Relaxed structures from a DFT study of gaseous Sb(SH)3; name: tris(sulfanyl)antimony

They can include metastable forms and fragments. An ion may have rearranged or come apart. Learned potentials proposed many of the starting structures.

The neutral form of Sb(SH)3 (3 H, 3 S and 1 Sb atoms, singlet), relaxed in ωB97X-D3(BJ):
7
pbc="F F F"
Sb -0.817 -0.286 0.601
S -1.087 -0.041 -1.766
H -2.033 -0.986 -1.845
S 0.151 1.908 0.665
H 0.704 1.712 1.87
S 1.229 -1.54 0.687
H 1.853 -0.766 -0.211

The cation of Sb(SH)3 (3 H, 3 S and 1 Sb atoms, charge +1, doublet), relaxed in ωB97X-D3(BJ):
7
pbc="F F F"
Sb -0.874 -0.486 0.603
S -1.12 -0.14 -1.707
H -2.229 -0.894 -1.772
S 0.39 1.596 0.847
H 0.579 1.456 2.171
S 1.558 -0.918 0.579
H 1.697 -0.615 -0.722

The anion of Sb(SH)3 (3 H, 3 S and 1 Sb atoms, charge -1, doublet), relaxed in ωB97X-D3(BJ):
7
pbc="F F F"
Sb -0.181 0.044 0.823
S -0.665 0.195 -1.542
H -0.647 -1.135 -1.696
S -0.609 2.638 0.682
H -0.202 2.792 1.949
S 0.709 -2.443 0.363
H 1.594 -2.09 -0.579
